Relaxed point defects in Sr9Tl10O14 (C2/m)

Each is one defect in a periodic cell, named by the atoms that it adds and removes. Nearby atoms may have rearranged, and its site needn't be the most stable one. Unless it was free, the lattice is the bulk crystal's, which may come from another functional.

One interstitial Sr atom (O42Sr28Tl30, charge +1, atomic moments summing to 0.5 μB), relaxed in r2SCAN+rVV10:
100
Lattice="0 -10.7172 0 11.6126 -5.3586 0.08 -3.0749 0 15.7874" pbc="T T T"
O 2.471 -10.709 0.714
O 2.472 -7.142 0.718
O 2.472 -3.575 0.714
Tl 8.698 -14.264 1.07
Tl 8.698 -10.74 1.07
Tl 8.718 -7.142 1.073
Tl 4.979 -10.722 1.473
Tl 4.991 -7.147 1.47
Tl 4.98 -3.57 1.474
O 11.201 -7.144 1.737
O 11.197 -14.287 1.761
O 11.198 -10.72 1.761
Sr 2.011 -8.928 2.434
Sr 2.012 -5.36 2.433
Sr 2.008 -1.785 2.419
O 4.4 -12.502 3.209
O 4.41 -8.937 3.202
O 4.411 -5.353 3.202
Tl 10.656 -12.502 3.466
Tl 10.654 -8.939 3.461
Tl 10.653 -5.349 3.462
Tl 6.882 -12.505 3.946
Tl 6.922 -8.936 3.969
Tl 6.922 -5.359 3.971
O 1.467 -10.706 4.123
O 1.482 -7.148 4.14
O 1.469 -3.588 4.121
Sr 3.899 -10.719 4.916
Sr 3.95 -7.145 4.884
Sr 3.899 -3.572 4.915
O 6.307 -10.735 5.708
O 6.338 -7.145 5.718
O 6.307 -3.552 5.707
Sr 0.876 -8.899 5.924
Sr 0.879 -5.398 5.921
Sr 0.844 -1.788 5.864
Tl 8.735 -14.155 6.466
Tl 8.734 -10.849 6.464
Tl 8.869 -7.144 6.531
O 3.387 -8.945 6.627
O 3.386 -5.341 6.625
O 3.257 -12.502 6.657
Sr 5.683 -12.504 7.41
O 0.461 -10.762 7.445
Sr 5.878 -8.949 7.389
Sr 5.878 -5.341 7.389
O 0.46 -3.538 7.435
O 0.726 -7.147 7.548
O 7.997 -12.5 8.163
O 8.233 -8.927 8.205
O 8.232 -5.357 8.205
Sr 3.044 -7.143 8.305
Sr 2.71 -10.653 8.417
Sr 2.707 -3.632 8.418
Tl -1.042 -9.859 8.813
Tl -1.038 -4.431 8.809
O 5.246 -10.704 9.187
O 5.432 -7.145 9.178
O 5.245 -3.588 9.185
Sr 0.317 -7.146 9.794
Tl -0.037 -1.786 9.761
Sr 7.641 -14.248 9.886
Sr 7.643 -10.753 9.884
Sr 7.82 -7.143 9.906
O 2.282 -12.502 10.098
O 2.308 -8.777 10.186
O 2.305 -5.509 10.184
Sr 4.618 -12.503 10.92
Sr 4.725 -8.92 10.902
Sr 4.724 -5.367 10.902
O 7.151 -12.501 11.648
O 7.207 -8.939 11.636
O 7.206 -5.347 11.636
Tl 1.688 -10.534 11.851
Tl 1.686 -3.757 11.851
Tl 2.044 -7.145 12.326
Tl -1.974 -10.693 12.378
Tl -2.042 -7.147 12.392
Tl -1.976 -3.599 12.379
O 4.244 -10.696 12.616
O 4.245 -3.594 12.617
O 4.343 -7.146 12.654
Sr 6.635 -14.283 13.381
Sr 6.635 -10.726 13.382
Sr 6.695 -7.146 13.38
O -2.558 -8.872 14.033
O -2.557 -5.411 14.034
O -2.538 -1.784 14.085
Tl 3.635 -12.503 14.335
Tl 3.767 -9.002 14.473
Tl 3.769 -5.285 14.474
Tl -0.003 -8.93 14.805
Tl -0.004 -5.359 14.805
Tl -0.021 -1.786 14.76
O 6.179 -12.506 15.1
O 6.2 -8.944 15.087
O 6.202 -5.352 15.086
Sr -3.007 -10.704 15.758
Sr -3.022 -7.143 15.777
Sr -3.008 -3.582 15.758

One interstitial Tl atom (O42Sr27Tl31, charge +3), relaxed in r2SCAN+rVV10:
100
Lattice="0 -10.7172 0 11.6126 -5.3586 0.08 -3.0749 0 15.7874" pbc="T T T"
Sr 11.508 -12.505 0.22
Sr 11.49 -8.906 0.18
Sr 11.487 -5.386 0.181
O 2.266 -10.685 0.837
O 2.271 -3.598 0.837
O 2.263 -7.142 0.919
Tl 8.563 -14.259 1.116
Tl 8.566 -10.746 1.116
Tl 8.5 -7.144 1.069
Tl 4.856 -10.7 1.553
Tl 4.851 -3.589 1.55
Tl 4.74 -7.142 1.783
O 11 -14.308 1.868
O 11.002 -10.704 1.866
O 10.988 -7.15 1.859
Sr 1.783 -8.931 2.619
Sr 1.782 -5.356 2.618
Sr 1.834 -1.785 2.56
O 4.259 -12.501 3.217
O 4.234 -8.888 3.272
O 4.235 -5.397 3.273
Tl 10.448 -12.505 3.624
Tl 10.467 -8.918 3.6
Tl 10.463 -5.375 3.6
Tl 6.842 -12.504 4.035
Tl 6.876 -8.93 4.071
Tl 6.875 -5.359 4.069
O 1.338 -10.739 4.293
O 1.309 -7.146 4.323
O 1.339 -3.556 4.294
Sr 3.839 -10.724 4.986
Sr 3.819 -7.145 5.045
Sr 3.838 -3.564 4.986
O 6.265 -10.719 5.708
O 6.265 -7.143 5.728
O 6.263 -3.569 5.707
Sr 0.789 -8.946 6.064
Sr 0.787 -5.348 6.066
Sr 0.797 -1.789 6.063
Tl 8.828 -14.285 6.635
Tl 8.829 -10.726 6.636
Tl 8.84 -7.146 6.639
O 3.264 -12.502 6.72
O 3.263 -8.949 6.715
O 3.262 -5.338 6.715
Sr 5.794 -12.505 7.432
Sr 5.804 -8.942 7.425
Sr 5.803 -5.348 7.426
O 0.489 -7.147 7.749
O 0.492 -10.719 7.775
O 0.491 -3.574 7.776
O 8.112 -12.502 8.202
O 8.114 -8.936 8.205
O 8.113 -5.348 8.206
Sr 2.835 -7.145 8.442
Sr 2.817 -10.72 8.508
Sr 2.816 -3.568 8.507
O 5.336 -10.737 9.236
O 5.357 -7.147 9.204
O 5.335 -3.555 9.235
Tl -0.274 -8.927 9.277
Tl -0.272 -5.359 9.279
Tl -0.228 -1.783 9.328
Sr 7.807 -14.281 9.883
Sr 7.809 -10.721 9.883
Sr 7.824 -7.142 9.866
O 2.356 -8.888 10.218
O 2.356 -5.405 10.216
O 2.338 -12.505 10.269
Sr 4.761 -12.506 10.946
Sr 4.813 -8.933 10.889
Sr 4.811 -5.358 10.888
O 7.323 -12.498 11.684
O 7.283 -8.935 11.668
Tl 1.841 -7.146 11.682
O 7.283 -5.348 11.667
Tl 1.738 -10.703 11.92
Tl 1.734 -3.59 11.917
Tl -1.949 -10.747 12.419
Tl -1.947 -3.548 12.419
Tl -1.875 -7.148 12.465
O 4.353 -7.147 12.584
O 4.355 -10.696 12.665
O 4.357 -3.6 12.666
Sr 6.722 -7.145 13.346
Sr 6.751 -14.262 13.383
Sr 6.751 -10.744 13.385
Tl 3.923 -9.045 14.242
O -2.549 -8.944 14.232
O -2.549 -5.346 14.23
Tl 3.919 -5.244 14.243
O -2.569 -1.785 14.169
Tl 3.697 -12.503 14.422
Tl 1.781 -7.146 14.618
Tl -0.134 -1.786 14.87
O 6.108 -8.945 15.045
O 6.105 -5.35 15.044
O 6.125 -12.507 15.104
Tl -0.36 -9.038 15.053
Tl -0.356 -5.251 15.051

One interstitial Tl atom (O42Sr27Tl31, charge +1), loosely relaxed in r2SCAN+rVV10:
100
Lattice="0 -10.7172 0 11.6126 -5.3586 0.08 -3.0749 0 15.7874" pbc="T T T"
O 2.434 -10.678 0.718
O 2.444 -7.108 0.717
O 2.443 -3.531 0.717
Tl 8.662 -14.248 1.004
Tl 8.656 -10.669 0.988
Tl 8.654 -7.101 1.009
Tl 4.886 -10.655 1.383
Tl 4.948 -7.107 1.441
Tl 4.922 -3.546 1.417
O 11.186 -14.246 1.728
O 11.194 -10.668 1.709
O 11.165 -7.11 1.725
Sr 1.97 -8.892 2.42
Sr 1.98 -5.319 2.421
Sr 1.942 -1.749 2.424
O 4.312 -12.454 3.182
O 4.358 -8.902 3.193
O 4.379 -5.326 3.193
Tl 10.641 -12.429 3.388
Tl 10.585 -8.899 3.417
Tl 10.582 -5.311 3.42
Tl 6.712 -12.306 3.714
Tl 6.835 -8.935 3.9
Tl 6.874 -5.291 3.945
O 1.4 -10.685 4.178
O 1.459 -7.115 4.172
O 1.405 -3.547 4.168
Sr 3.862 -10.683 4.895
Sr 3.928 -7.102 4.898
Sr 3.876 -3.547 4.892
O 6.265 -10.679 5.644
O 6.306 -7.168 5.72
O 6.211 -3.536 5.665
Tl 8.516 -13.495 5.89
Sr 0.943 -8.861 5.909
Sr 0.856 -5.337 5.923
Sr 0.875 -1.794 5.922
Tl 8.608 -7.524 6.367
O 3.264 -12.466 6.624
O 3.287 -8.906 6.637
O 3.319 -5.335 6.622
Tl 8.9 -10.614 6.695
Tl 9.907 -15.704 7.059
Sr 5.734 -12.455 7.387
Sr 5.713 -8.945 7.416
Sr 5.865 -5.333 7.4
O 0.524 -7.12 7.623
O 0.512 -3.567 7.618
O 0.508 -10.76 7.719
O 8.064 -12.408 8.13
O 8.032 -8.937 8.186
O 8.139 -5.441 8.339
Sr 2.791 -10.707 8.44
Sr 2.837 -7.084 8.412
Sr 2.826 -3.564 8.401
O 5.327 -3.546 9.149
O 5.26 -10.703 9.184
O 5.303 -7.134 9.17
Tl -0.221 -5.329 9.194
Tl -0.156 -1.885 9.323
Tl -0.102 -8.75 9.371
Sr 7.771 -14.235 9.826
Sr 7.707 -10.707 9.887
Sr 7.749 -7.173 9.922
O 2.301 -12.51 10.113
O 2.279 -8.881 10.097
O 2.314 -5.327 10.115
Sr 4.702 -12.496 10.903
Sr 4.684 -8.907 10.912
Sr 4.734 -5.331 10.883
O 7.176 -12.481 11.614
O 7.146 -8.931 11.644
O 7.188 -5.326 11.619
Tl 1.699 -10.708 11.846
Tl 1.714 -3.573 11.844
Tl 1.731 -7.075 11.86
Tl -1.997 -10.687 12.315
Tl -1.99 -7.122 12.328
Tl -1.998 -3.56 12.341
O 4.221 -10.705 12.595
O 4.235 -7.109 12.591
O 4.238 -3.558 12.595
Sr 6.645 -14.263 13.341
Sr 6.623 -10.697 13.363
Sr 6.632 -7.117 13.359
O -2.551 -8.894 14.022
O -2.559 -5.326 14.02
O -2.556 -1.749 14.02
Tl 3.658 -12.485 14.334
Tl 3.659 -8.899 14.333
Tl 3.669 -5.323 14.336
Tl -0.054 -8.888 14.749
Tl -0.042 -5.328 14.764
Tl -0.053 -1.754 14.751
O 6.171 -12.485 15.066
O 6.17 -8.901 15.057
O 6.175 -5.323 15.059
Sr -3.037 -10.679 15.729
Sr -3.029 -7.109 15.725
Sr -3.035 -3.535 15.726

One interstitial Tl atom (O42Sr27Tl31, charge +2, atomic moments summing to 0.8 μB), relaxed in r2SCAN+rVV10:
100
Lattice="0 -10.7172 0 11.6126 -5.3586 0.08 -3.0749 0 15.7874" pbc="T T T"
O 2.442 -10.681 0.715
O 2.447 -7.109 0.712
O 2.446 -3.538 0.716
Tl 8.662 -14.254 0.999
Tl 8.651 -10.682 0.988
Tl 8.658 -7.106 1.005
Tl 4.894 -10.659 1.367
Tl 4.946 -7.111 1.417
Tl 4.933 -3.549 1.399
O 11.184 -14.255 1.75
O 11.178 -7.116 1.749
O 11.183 -10.689 1.753
Sr 1.985 -8.894 2.413
Sr 1.995 -5.327 2.421
Sr 1.976 -1.755 2.417
O 4.366 -12.455 3.19
O 4.376 -8.896 3.192
O 4.405 -5.323 3.19
Tl 10.633 -12.463 3.409
Tl 10.606 -8.902 3.424
Tl 10.624 -5.321 3.431
Tl 6.755 -12.33 3.76
Tl 6.825 -8.957 3.876
Tl 6.889 -5.31 3.886
O 1.421 -10.688 4.171
O 1.469 -7.109 4.165
O 1.451 -3.556 4.163
Sr 3.867 -10.681 4.889
Sr 3.94 -7.097 4.889
Sr 3.909 -3.546 4.888
O 6.262 -10.676 5.647
O 6.338 -7.147 5.715
O 6.286 -3.515 5.688
Sr 0.957 -8.841 5.886
Sr 0.877 -5.334 5.919
Sr 0.891 -1.822 5.89
Tl 8.515 -13.572 6.028
Tl 8.611 -7.485 6.348
O 3.265 -12.465 6.622
Tl 8.81 -10.619 6.609
O 3.291 -8.9 6.628
O 3.349 -5.326 6.619
Tl 9.932 -15.739 7.17
Sr 5.704 -12.438 7.397
Sr 5.717 -8.929 7.404
Sr 5.848 -5.326 7.41
O 0.464 -10.742 7.615
O 0.528 -7.112 7.621
O 0.516 -3.57 7.619
O 8.046 -12.427 8.1
O 8.047 -8.936 8.15
Sr 2.762 -10.69 8.425
Sr 2.837 -7.081 8.408
O 8.135 -5.401 8.36
Sr 2.823 -3.56 8.405
O 5.242 -10.69 9.17
O 5.314 -7.122 9.163
Tl -0.218 -5.322 9.185
O 5.32 -3.541 9.152
Tl -0.164 -1.925 9.336
Tl -0.115 -8.687 9.396
Sr 7.742 -14.218 9.866
Sr 7.705 -10.7 9.88
Sr 7.74 -7.178 9.923
O 2.264 -12.491 10.088
O 2.245 -8.877 10.081
O 2.313 -5.323 10.115
Sr 4.673 -12.482 10.901
Sr 4.662 -8.902 10.907
Sr 4.727 -5.328 10.893
O 7.155 -12.469 11.603
O 7.135 -8.933 11.623
O 7.179 -5.328 11.618
Tl 1.68 -10.705 11.863
Tl 1.734 -7.055 11.873
Tl 1.72 -3.578 11.85
Tl -2.007 -10.692 12.324
Tl -2.001 -7.11 12.34
Tl -2.005 -3.565 12.349
O 4.208 -10.695 12.592
O 4.225 -7.109 12.591
O 4.23 -3.549 12.593
Sr 6.636 -14.262 13.351
Sr 6.617 -10.696 13.359
Sr 6.628 -7.122 13.362
O -2.562 -8.894 14.029
O -2.568 -5.328 14.03
O -2.567 -1.763 14.032
Tl 3.649 -12.48 14.334
Tl 3.647 -8.9 14.335
Tl 3.668 -5.319 14.34
Tl -0.061 -8.891 14.736
Tl -0.063 -1.761 14.742
Tl -0.046 -5.331 14.76
O 6.167 -12.483 15.07
O 6.165 -8.907 15.066
O 6.171 -5.329 15.06
Sr -3.04 -10.687 15.734
Sr -3.036 -7.113 15.736
Sr -3.041 -3.545 15.74

O in place of one Sr atom (O43Sr26Tl30, charge +2), relaxed in r2SCAN+rVV10:
99
Lattice="0 -10.7172 0 11.6126 -5.3586 0.08 -3.0749 0 15.7874" pbc="T T T"
Sr 11.594 -8.858 0.089
O 0.232 -9.684 0.706
O 2.411 -3.539 0.75
O 2.448 -7.111 0.755
O 3.026 -10.716 0.854
Tl 8.544 -14.408 0.979
Tl 8.632 -10.808 0.986
Tl 8.595 -7.165 1.078
Tl 4.944 -7.094 1.482
Tl 4.915 -3.532 1.514
O 11.049 -10.783 1.732
Tl 5.037 -10.688 1.742
O 11.018 -14.384 1.785
O 11.004 -7.379 2.012
Sr 1.952 -8.972 2.384
Sr 1.914 -5.348 2.439
Sr 1.854 -1.707 2.37
O 4.382 -12.447 3.19
O 4.377 -8.97 3.207
O 4.317 -5.337 3.194
Tl 10.557 -9.058 3.532
Tl 10.505 -5.502 3.478
Tl 10.554 -12.447 3.556
Tl 6.885 -5.349 4.037
Tl 6.966 -12.521 4.1
Tl 6.946 -8.914 4.094
O 1.383 -10.726 4.163
O 1.373 -7.143 4.159
O 1.395 -3.551 4.162
Sr 3.862 -7.151 4.903
Sr 3.862 -3.557 4.908
Sr 3.848 -10.725 4.973
O 6.271 -10.714 5.731
O 6.257 -7.149 5.714
O 6.248 -3.584 5.727
Sr 0.803 -8.948 5.914
Sr 0.843 -5.357 5.947
Sr 0.817 -1.796 5.935
O 3.25 -8.935 6.643
O 3.266 -5.361 6.625
Tl 8.812 -14.308 6.668
O 3.249 -12.508 6.658
Tl 8.821 -10.738 6.665
Tl 8.825 -7.152 6.669
Sr 5.761 -12.518 7.427
Sr 5.757 -8.93 7.424
Sr 5.762 -5.367 7.426
O 0.446 -10.733 7.648
O 0.471 -7.17 7.605
O 0.474 -3.578 7.632
O 8.059 -12.524 8.238
O 8.069 -8.92 8.215
O 8.072 -5.372 8.233
Sr 2.762 -10.723 8.442
Sr 2.772 -7.155 8.417
Sr 2.787 -3.59 8.427
Tl -0.315 -5.404 9.143
O 5.265 -10.725 9.209
Tl -0.307 -8.952 9.171
O 5.269 -7.156 9.215
O 5.281 -3.58 9.223
Tl -0.293 -1.834 9.179
Sr 7.73 -14.31 9.916
Sr 7.706 -10.704 9.866
Sr 7.701 -7.142 9.918
O 2.282 -12.535 10.142
O 2.254 -8.931 10.148
O 2.263 -5.383 10.153
Sr 4.678 -12.511 10.923
Sr 4.663 -8.931 10.931
Sr 4.68 -5.367 10.941
O 7.27 -12.467 11.669
O 7.156 -8.954 11.694
O 7.149 -5.378 11.699
Tl 1.647 -10.742 11.806
Tl 1.587 -7.155 11.761
Tl 1.597 -3.607 11.76
Tl -1.973 -10.736 12.374
Tl -2.13 -6.866 12.396
Tl -2.143 -3.684 12.376
O 4.168 -10.734 12.626
O 4.165 -7.184 12.642
O 4.231 -3.563 12.629
Sr 6.52 -10.736 13.43
Sr 6.668 -14.376 13.471
Sr 6.604 -7.117 13.473
O -2.427 -8.599 13.659
O -2.518 -2.022 13.834
O -2.673 -5.362 14.122
Tl 3.56 -12.588 14.3
Tl 3.559 -8.956 14.347
Tl 3.507 -5.421 14.288
Tl -0.04 -8.93 14.791
Tl -0.076 -5.32 14.835
Tl -0.049 -1.754 14.767
O 6.119 -12.559 15.121
O 6.093 -8.979 15.146
O 5.783 -5.369 15.057
Sr -3.03 -7.268 15.755

O in place of one Sr atom (O43Sr26Tl30, charge -2), loosely relaxed in r2SCAN+rVV10:
99
Lattice="0 -10.7172 0 11.6126 -5.3586 0.08 -3.0749 0 15.7874" pbc="T T T"
O 2.387 -10.696 0.78
O 2.382 -7.147 0.809
O 2.391 -3.536 0.81
Tl 8.579 -10.694 0.974
Tl 8.583 -14.336 1.109
Tl 8.594 -7.089 1.068
Tl 4.9 -10.706 1.512
Tl 4.898 -7.141 1.512
Tl 4.904 -3.551 1.517
O 11.144 -14.275 1.805
O 11.13 -10.694 1.798
O 11.145 -7.119 1.789
Sr 1.91 -8.915 2.482
Sr 1.919 -5.346 2.475
Sr 1.914 -1.774 2.481
O 4.316 -12.491 3.263
O 4.314 -8.941 3.259
O 4.32 -5.357 3.264
Tl 10.536 -12.487 3.462
Tl 10.535 -8.913 3.461
Tl 10.547 -5.351 3.477
Tl 6.856 -12.484 4.038
Tl 6.864 -8.959 4.044
Tl 6.866 -5.375 4.009
O 1.386 -10.713 4.235
O 1.377 -7.139 4.227
O 1.383 -3.568 4.227
Sr 3.843 -7.16 4.948
Sr 3.849 -10.72 4.965
Sr 3.85 -3.563 4.952
O 6.237 -7.205 5.733
O 6.249 -3.562 5.735
O 6.237 -10.735 5.75
Sr 0.819 -8.929 5.982
Sr 0.819 -5.36 5.98
Sr 0.817 -1.787 5.981
Tl 8.771 -14.29 6.532
Tl 8.792 -7.222 6.594
O 3.253 -12.5 6.681
Tl 8.83 -10.75 6.709
O 3.255 -8.938 6.682
O 3.258 -5.362 6.654
Sr 5.744 -5.395 7.388
Sr 5.761 -12.515 7.473
Sr 5.762 -8.963 7.468
O 0.486 -10.715 7.665
O 0.484 -7.144 7.659
O 0.48 -3.574 7.66
O 8.087 -5.423 8.06
O 8.085 -12.523 8.187
O 8.07 -9.002 8.236
Sr 2.787 -10.717 8.493
Sr 2.795 -7.147 8.471
Sr 2.794 -3.576 8.47
O 5.273 -3.634 9.144
O 5.28 -10.735 9.245
O 5.277 -7.151 9.186
Tl -0.248 -5.35 9.248
Tl -0.225 -8.912 9.258
Tl -0.233 -1.785 9.257
Sr 7.777 -14.43 9.738
Sr 7.739 -7.161 9.859
O 2.286 -12.527 10.138
Sr 7.693 -10.742 10.063
O 2.294 -8.906 10.14
O 2.292 -5.362 10.156
Sr 4.724 -5.353 10.939
Sr 4.691 -12.444 11.032
Sr 4.753 -8.985 11.035
O 7.154 -12.89 11.286
O 7.216 -8.758 11.54
O 7.152 -5.364 11.627
Tl 1.579 -10.704 11.857
Tl 1.721 -7.149 11.87
Tl 1.698 -3.567 11.875
O 6.921 -11.812 12.288
Tl -2.09 -10.674 12.361
Tl -2.082 -3.577 12.383
Tl -2.006 -6.998 12.476
O 3.831 -10.693 12.596
O 4.201 -7.145 12.621
O 4.214 -3.563 12.627
Sr 6.602 -14.153 13.398
Sr 6.612 -7.213 13.382
O -2.594 -8.86 14.091
O -2.594 -1.767 14.094
O -2.27 -5.317 14.211
Tl 3.657 -12.436 14.39
Tl 3.652 -8.964 14.386
Tl 3.687 -5.339 14.374
Tl -0.104 -8.895 14.841
Tl -0.111 -1.777 14.81
Tl 0.001 -5.315 14.884
O 6.166 -5.327 15.041
O 6.034 -12.66 15.347
O 6.065 -8.768 15.267
Sr 8.513 -16.044 15.85
Sr 8.461 -12.429 15.826
Sr 8.481 -8.946 15.819

O in place of one Sr atom (O43Sr26Tl30, charge -4), relaxed in r2SCAN+rVV10:
99
Lattice="0 -10.7172 0 11.6126 -5.3586 0.08 -3.0749 0 15.7874" pbc="T T T"
Sr 0.013 -7.125 0.07
Sr 0.014 -3.586 0.069
O 2.488 -10.709 0.659
O 2.398 -7.1 0.809
O 2.401 -3.604 0.805
Tl 8.769 -14.289 1.104
Tl 8.768 -7.138 1.104
Tl 8.717 -10.715 1.169
Tl 4.915 -10.712 1.537
O 11.17 -14.423 1.564
Tl 4.845 -7.113 1.593
O 11.169 -7.007 1.564
Tl 4.846 -3.599 1.591
O 11.093 -10.714 1.834
Sr 1.863 -8.956 2.428
Sr 1.865 -1.751 2.425
Sr 1.782 -5.355 2.68
O 4.258 -12.505 3.24
O 4.254 -8.92 3.245
O 4.239 -5.356 3.298
Tl 10.555 -5.35 3.392
Tl 10.592 -12.377 3.941
Tl 10.583 -9.035 3.914
Tl 6.724 -12.492 4.017
Tl 6.718 -8.94 4.018
O 1.436 -7.336 4.11
Tl 6.807 -5.359 4.052
O 1.442 -3.376 4.1
O 1.265 -10.719 4.166
Sr 3.664 -10.715 4.936
Sr 3.721 -7.105 5.031
Sr 3.724 -3.606 5.027
O -0.76 -5.33 5.483
O 5.913 -10.718 5.647
O 6.223 -7.153 5.717
O 6.229 -3.566 5.716
Sr 0.75 -8.86 5.982
Sr 0.752 -1.876 5.982
Tl 8.561 -10.719 6.342
Tl 8.81 -14.267 6.662
O 3.222 -12.511 6.704
O 3.22 -8.919 6.706
Tl 8.81 -7.174 6.659
O 3.499 -5.354 6.81
Sr 5.724 -12.505 7.401
Sr 5.72 -8.933 7.402
Sr 5.817 -5.36 7.442
O 0.448 -10.721 7.668
O 0.494 -7.457 7.865
O 0.498 -3.26 7.875
Tl -0.633 -5.355 8.046
O 8.016 -12.621 8.233
O 8.015 -8.818 8.228
O 8.135 -5.361 8.253
Sr 2.74 -10.718 8.446
Sr 2.737 -7.08 8.465
Sr 2.742 -3.633 8.468
O 5.324 -10.72 9.191
O 5.334 -7.149 9.246
O 5.334 -3.573 9.248
Tl -0.28 -8.99 9.319
Tl -0.28 -1.721 9.318
Sr 7.826 -10.718 9.781
Sr 7.767 -14.296 9.914
Sr 7.768 -7.141 9.913
O 2.375 -12.479 10.205
O 2.375 -8.954 10.202
O 2.46 -5.358 10.273
Sr 4.745 -12.499 10.91
Sr 4.744 -8.939 10.91
Sr 4.777 -5.361 10.952
O 7.229 -12.476 11.64
O 7.229 -8.954 11.64
O 7.273 -5.358 11.694
Tl 1.747 -7.116 11.828
Tl 1.743 -3.601 11.827
Tl 1.775 -10.715 11.867
Tl -1.889 -10.719 12.327
Tl -1.946 -7.094 12.363
Tl -1.946 -3.629 12.363
O 4.313 -10.719 12.638
O 4.334 -7.168 12.649
O 4.333 -3.554 12.648
Sr 6.706 -14.262 13.385
Sr 6.692 -10.718 13.387
Sr 6.706 -7.175 13.385
O -2.486 -8.822 14.017
O -2.485 -1.887 14.017
O -2.547 -5.355 14.119
Tl 3.735 -12.509 14.383
Tl 3.735 -8.925 14.385
Tl 3.753 -5.357 14.391
Tl -0.009 -8.867 14.814
Tl -0.01 -1.845 14.811
Tl -0.069 -5.357 14.911
O 6.21 -5.36 15.001
O 6.202 -12.495 15.078
O 6.203 -8.943 15.08
Sr -2.977 -10.714 15.62

O in place of one Sr atom (O43Sr26Tl30, charge -1, atomic moments summing to 0.8 μB), loosely relaxed in r2SCAN+rVV10:
99
Lattice="0 -10.7172 0 11.6126 -5.3586 0.08 -3.0749 0 15.7874" pbc="T T T"
O 2.393 -10.693 0.774
O 2.381 -7.148 0.794
O 2.391 -3.524 0.789
Tl 8.596 -10.691 0.989
Tl 8.606 -14.333 1.127
Tl 8.619 -7.084 1.084
Tl 4.903 -10.703 1.532
Tl 4.906 -7.139 1.529
Tl 4.91 -3.548 1.534
O 11.153 -14.265 1.789
O 11.139 -10.69 1.775
O 11.153 -7.119 1.772
Sr 1.914 -8.914 2.478
Sr 1.921 -5.342 2.464
Sr 1.918 -1.772 2.477
O 4.317 -12.493 3.268
O 4.315 -8.939 3.262
O 4.321 -5.358 3.261
Tl 10.544 -12.482 3.449
Tl 10.546 -8.915 3.451
Tl 10.554 -5.348 3.473
Tl 6.858 -12.481 4.043
Tl 6.862 -5.374 4.024
Tl 6.867 -8.956 4.054
O 1.39 -10.713 4.232
O 1.386 -7.135 4.222
O 1.391 -3.572 4.224
Sr 3.852 -10.72 4.962
Sr 3.848 -7.159 4.956
Sr 3.852 -3.566 4.959
O 6.237 -7.202 5.749
O 6.233 -10.737 5.754
O 6.25 -3.567 5.751
Sr 0.815 -8.928 5.967
Sr 0.814 -5.363 5.973
Sr 0.814 -1.792 5.968
Tl 8.752 -14.29 6.522
Tl 8.775 -7.21 6.579
O 3.25 -12.505 6.688
Tl 8.83 -10.746 6.709
O 3.252 -8.936 6.689
O 3.249 -5.366 6.681
Sr 5.736 -5.394 7.405
Sr 5.762 -12.517 7.471
Sr 5.766 -8.966 7.467
O 0.478 -10.714 7.649
O 0.486 -7.149 7.662
O 0.481 -3.576 7.663
O 8.079 -5.42 8.076
O 8.083 -12.516 8.199
O 8.07 -9.003 8.241
Sr 2.787 -10.718 8.451
Sr 2.789 -7.159 8.485
Sr 2.787 -3.575 8.476
Tl -0.305 -8.913 9.192
O 5.27 -7.168 9.219
Tl -0.269 -5.355 9.24
O 5.265 -3.624 9.177
Tl -0.297 -1.787 9.205
O 5.266 -10.737 9.251
Sr 7.786 -14.414 9.742
Sr 7.759 -7.164 9.851
Sr 7.686 -10.744 10.055
O 2.233 -12.489 10.157
O 2.251 -8.958 10.17
O 2.317 -5.367 10.176
Sr 4.733 -5.358 10.95
Sr 4.677 -12.462 11.019
Sr 4.769 -8.991 11.037
O 7.14 -12.882 11.298
O 7.228 -8.751 11.553
O 7.241 -5.359 11.65
Tl 1.619 -10.714 11.731
Tl 1.733 -7.143 11.884
Tl 1.692 -3.592 11.892
O 6.853 -11.805 12.272
Tl -2.062 -10.681 12.402
Tl -2.087 -3.577 12.374
Tl -1.989 -7.007 12.461
O 3.719 -10.703 12.561
O 4.207 -7.153 12.629
O 4.213 -3.573 12.639
Sr 6.599 -14.138 13.419
Sr 6.615 -7.212 13.405
O -2.574 -8.872 14.054
O -2.573 -1.745 14.069
O -2.267 -5.316 14.171
Tl 3.657 -12.476 14.421
Tl 3.656 -8.936 14.419
Tl 3.717 -5.342 14.397
Tl -0.088 -1.768 14.825
Tl -0.082 -8.888 14.861
Tl 0.009 -5.306 14.887
O 6.177 -5.323 15.039
O 6.027 -12.654 15.35
O 6.059 -8.768 15.265
Sr 8.467 -12.423 15.808
Sr 8.486 -8.949 15.802
Sr 8.519 -16.038 15.852
